Relaxed structures from a DFT study of a vacancy of Ge in GeO2 (P42/mnm)

They can include metastable forms, forms that only their symmetry keeps from distorting, and reference structures, such as a clean host or a free molecule. Many lattices were held, and may come from another functional. Learned potentials proposed many of the starting structures, and made any amorphous part.

A supercell with the defect (47 Ge and 96 O atoms, charge -2, net moment 2 μB), relaxed in HSE06:
143
Lattice="0 8.8233 8.6103 8.8233 0 -8.6103 0 8.8233 -8.6103" pbc="T T T"
O 7.495 7.487 -14.372
Ge 6.712 6.693 -12.858
O 5.262 7.964 -12.906
O 8.008 9.73 -12.943
Ge 6.634 11.034 -12.916
O 7.539 7.51 -11.559
Ge 8.776 8.763 -11.496
O 5.78 10.203 -11.488
O 7.481 11.896 -11.475
Ge 8.822 13.234 -11.486
Ge 8.82 4.425 -11.443
Ge 4.449 8.808 -11.43
O 8.006 5.185 -10.066
O 5.231 8.05 -10.023
O 3.506 9.728 -10.044
O 7.973 9.683 -10.034
Ge 6.621 11.022 -10.042
O 5.272 12.39 -10.043
O 7.971 14.092 -10.047
Ge 8.788 4.427 -8.66
O 7.457 3.033 -8.601
Ge 4.459 4.471 -8.592
O 3.038 7.455 -8.601
Ge 0.008 8.827 -8.611
Ge 4.416 8.81 -8.646
O 1.35 10.174 -8.596
O 5.767 10.215 -8.597
O 3.076 11.898 -8.594
O 7.485 11.897 -8.611
Ge 4.413 13.237 -8.607
O 5.767 14.588 -8.606
O 7.471 16.293 -8.608
O 5.697 5.724 -8.531
O 7.628 7.438 -8.496
O 7.968 0.855 -7.18
Ge 6.604 2.201 -7.173
O 7.975 5.273 -7.185
Ge 6.525 6.542 -7.232
Ge 2.201 6.605 -7.172
O 0.859 7.97 -7.18
O 5.279 7.989 -7.186
O 3.562 9.677 -7.188
O 7.988 9.71 -7.174
Ge 2.214 11.048 -7.181
Ge 6.623 11.041 -7.175
O 5.281 12.399 -7.166
O 7.971 14.085 -7.167
Ge 6.619 15.44 -7.16
O 5.229 3.505 -7.146
O 3.497 5.224 -7.14
O 7.448 7.454 -5.758
Ge 4.417 8.823 -5.76
Ge 8.79 8.802 -5.75
O 1.359 10.187 -5.761
O 5.774 1.339 -5.73
O 3.055 3.047 -5.718
O 7.463 3.073 -5.749
Ge 4.403 4.401 -5.73
O 5.742 5.747 -5.717
O 1.336 5.774 -5.729
O 3.077 7.46 -5.75
Ge 0.01 8.834 -5.749
O 5.768 10.175 -5.745
O 3.062 11.896 -5.736
O 7.468 11.883 -5.734
Ge 8.82 13.234 -5.719
Ge 4.447 13.256 -5.729
O 5.788 14.605 -5.721
O 3.564 0.843 -4.283
O 0.851 3.558 -4.291
O 5.269 3.556 -4.298
O 3.555 5.265 -4.299
O 7.973 5.266 -4.314
Ge 2.212 6.63 -4.307
Ge 6.618 6.618 -4.32
O 0.916 8.011 -4.338
O 5.265 7.973 -4.311
O 3.556 9.675 -4.317
O 7.956 9.659 -4.313
Ge 2.188 11.012 -4.314
Ge 6.614 11.017 -4.304
O 5.249 12.349 -4.305
O 0.852 12.382 -4.317
O 3.569 14.095 -4.294
O 7.958 14.07 -4.294
O 5.603 14.621 -2.988
O 3.063 3.061 -2.883
Ge 4.406 4.408 -2.868
O 1.375 5.78 -2.878
O 5.766 5.766 -2.871
O 3.077 7.475 -2.869
O 7.47 7.47 -2.873
Ge 4.409 8.82 -2.874
O 1.345 10.177 -2.867
O 5.752 10.161 -2.868
O 7.47 11.843 -2.882
O 3.049 11.867 -2.879
Ge 4.375 13.175 -2.854
O 1.344 14.58 -2.875
O 3.037 16.293 -2.871
Ge 2.207 2.206 -1.434
O 0.907 3.507 -1.435
O 3.564 5.273 -1.432
Ge 2.192 6.629 -1.435
Ge 6.618 6.617 -1.434
O 0.892 8.006 -1.43
O 5.266 7.966 -1.432
O 3.556 9.675 -1.433
O 7.965 9.668 -1.436
Ge 2.207 11.029 -1.434
Ge 6.616 11.036 -1.437
O 0.857 12.384 -1.435
O 5.264 12.375 -1.445
O 3.521 14.051 -1.438
Ge 2.221 15.429 -1.434
O 0.849 16.785 -1.437
O 1.377 5.765 0.002
O 3.069 7.479 0.006
Ge 4.415 8.824 0.008
Ge 0.038 8.883 -0.014
O 1.365 10.19 0.011
O 5.757 10.163 -0.003
O 3.068 11.88 -0.001
Ge 0.004 13.239 0.005
O 1.336 14.583 0
O 0.849 3.568 1.415
O 3.577 5.278 1.446
Ge 2.215 6.609 1.432
O 0.844 7.962 1.426
O 5.264 7.969 1.445
O 3.562 9.676 1.448
Ge 2.225 11.046 1.445
O 0.857 12.383 1.448
Ge -0.001 4.415 2.846
O 1.362 5.761 2.87
O 3.052 7.474 2.872
Ge 4.414 8.82 2.895
O 1.351 10.162 2.867
Ge 2.198 6.627 4.31
O 0.836 7.957 4.295
Ge 2.199 11.01 4.313
Ge 0 8.821 5.739
O 1.338 10.16 5.726
